Relaxed structures: Hf2GaC

In Hf2GaC, one Ga atom in 8 was replaced by Zn or In. All runs used one cell of 32 atoms, in which the atoms and the lattice relaxed.

Hf2GaC (P63/mmc), relaxed in PBEsol:
{"group": "P6_3/mmc", "cell": {"a": 3.254, "c": 13.881}, "sites": [["C", "2a", 0, 0, 0], ["Ga", "2c", "1/3", "2/3", 0.25], ["Hf", "4f", "1/3", "2/3", 0.5893]]}

Hf2GaC (P63/mmc), relaxed in HISS:
{"group": "P6_3/mmc", "cell": {"a": 3.273, "c": 13.941}, "sites": [["C", "2a", 0, 0, 0], ["Ga", "2c", "1/3", "2/3", 0.25], ["Hf", "4f", "1/3", "2/3", 0.589]]}

Hf2GaC (P63/mmc), relaxed in HSE06:
{"group": "P6_3/mmc", "cell": {"a": 3.28, "c": 14.009}, "sites": [["C", "2a", 0, 0, 0], ["Ga", "2d", "1/3", "2/3", 0.75], ["Hf", "4f", "1/3", "2/3", 0.0887]]}

Zn substituting for Ga in Hf2GaC (P63/mmc), 1 in 8, relaxed in r2SCAN:
{"group": "P-6m2", "cell": {"a": 6.556, "c": 13.944}, "sites": [["C", "2h", "1/3", "2/3", 0.2497], ["C", "6n", 0.3338, 0.1669, 0.2506], ["Ga", "1f", "2/3", "1/3", 0.5], ["Ga", "3j", 0.0025, 0.5013, 0], ["Ga", "3k", 0.1677, 0.3355, 0.5], ["Hf", "2g", 0, 0, 0.3403], ["Hf", "2i", "2/3", "1/3", 0.1606], ["Hf", "6n", 0, 0.5, 0.3397], ["Hf", "6n", 0.1658, 0.3315, 0.1609], ["Zn", "1a", 0, 0, 0]]}

Zn substituting for Ga in Hf2GaC (P63/mmc), 1 in 8, relaxed in PBEsol:
{"group": "P-6m2", "cell": {"a": 6.504, "c": 13.907}, "sites": [["C", "2h", "1/3", "2/3", 0.2495], ["C", "6n", 0.3334, 0.1667, 0.2505], ["Ga", "1f", "2/3", "1/3", 0.5], ["Ga", "3j", 0.5023, 0.0045, 0], ["Ga", "3k", 0.167, 0.3341, 0.5], ["Hf", "2g", 0, 0, 0.3398], ["Hf", "2i", "2/3", "1/3", 0.1614], ["Hf", "6n", 0.0001, 0.5001, 0.3394], ["Hf", "6n", 0.1659, 0.3318, 0.1608], ["Zn", "1a", 0, 0, 0]]}

Zn substituting for Ga in Hf2GaC (P63/mmc), 1 in 8, relaxed in HSE06:
{"group": "P-6m2", "cell": {"a": 6.558, "c": 14.044}, "sites": [["C", "2h", "1/3", "2/3", 0.25], ["C", "6n", 0.3339, 0.167, 0.2507], ["Ga", "1f", "2/3", "1/3", 0.5], ["Ga", "3j", 0.0049, 0.5024, 0], ["Ga", "3k", 0.1672, 0.3344, 0.5], ["Hf", "2g", 0, 0, 0.3394], ["Hf", "2i", "2/3", "1/3", 0.1614], ["Hf", "6n", 0.1659, 0.3317, 0.1619], ["Hf", "6n", 0.5001, 0.0001, 0.339], ["Zn", "1a", 0, 0, 0]]}

In substituting for Ga in Hf2GaC (P63/mmc), 1 in 8, relaxed in r2SCAN:
{"group": "P-6m2", "cell": {"a": 6.568, "c": 14.04}, "sites": [["C", "2h", "1/3", "2/3", 0.254], ["C", "6n", 0.3347, 0.1673, 0.2518], ["Ga", "1f", "2/3", "1/3", 0.5], ["Ga", "3j", 0.0193, 0.5097, 0], ["Ga", "3k", 0.164, 0.3281, 0.5], ["Hf", "2g", 0, 0, 0.3404], ["Hf", "2i", "2/3", "1/3", 0.1614], ["Hf", "6n", 0.1681, 0.3363, 0.1651], ["Hf", "6n", 0.5006, 0.0012, 0.3413], ["In", "1a", 0, 0, 0]]}

In substituting for Ga in Hf2GaC (P63/mmc), 1 in 8, relaxed in PBEsol:
{"group": "P-6m2", "cell": {"a": 6.516, "c": 14.007}, "sites": [["C", "2h", "1/3", "2/3", 0.2535], ["C", "6n", 0.3342, 0.1671, 0.2518], ["Ga", "1f", "2/3", "1/3", 0.5], ["Ga", "3j", 0.0103, 0.5051, 0], ["Ga", "3k", 0.1659, 0.3318, 0.5], ["Hf", "2g", 0, 0, 0.3402], ["Hf", "2i", "2/3", "1/3", 0.1621], ["Hf", "6n", 0.168, 0.3361, 0.1651], ["Hf", "6n", 0.5006, 0.0011, 0.3408], ["In", "1a", 0, 0, 0]]}

In substituting for Ga in Hf2GaC (P63/mmc), 1 in 8, relaxed in HISS:
{"group": "P-6m2", "cell": {"a": 6.553, "c": 14.072}, "sites": [["C", "2h", "1/3", "2/3", 0.2537], ["C", "6n", 0.3346, 0.1673, 0.2517], ["Ga", "1f", "2/3", "1/3", 0.5], ["Ga", "3j", 0.0192, 0.5096, 0], ["Ga", "3k", 0.1638, 0.3277, 0.5], ["Hf", "2g", 0, 0, 0.3397], ["Hf", "2i", "2/3", "1/3", 0.1623], ["Hf", "6n", 0.1681, 0.3361, 0.1655], ["Hf", "6n", 0.5005, 0.0011, 0.3405], ["In", "1a", 0, 0, 0]]}

In substituting for Ga in Hf2GaC (P63/mmc), 1 in 8, relaxed in HSE06:
{"group": "P-6m2", "cell": {"a": 6.567, "c": 14.14}, "sites": [["C", "2h", "1/3", "2/3", 0.2534], ["C", "6n", 0.3343, 0.1671, 0.2518], ["Ga", "1f", "2/3", "1/3", 0.5], ["Ga", "3j", 0.0128, 0.5064, 0], ["Ga", "3k", 0.1649, 0.3298, 0.5], ["Hf", "2g", 0, 0, 0.3395], ["Hf", "2i", "2/3", "1/3", 0.1629], ["Hf", "6n", 0.168, 0.336, 0.1656], ["Hf", "6n", 0.5005, 0.001, 0.3402], ["In", "1a", 0, 0, 0]]}
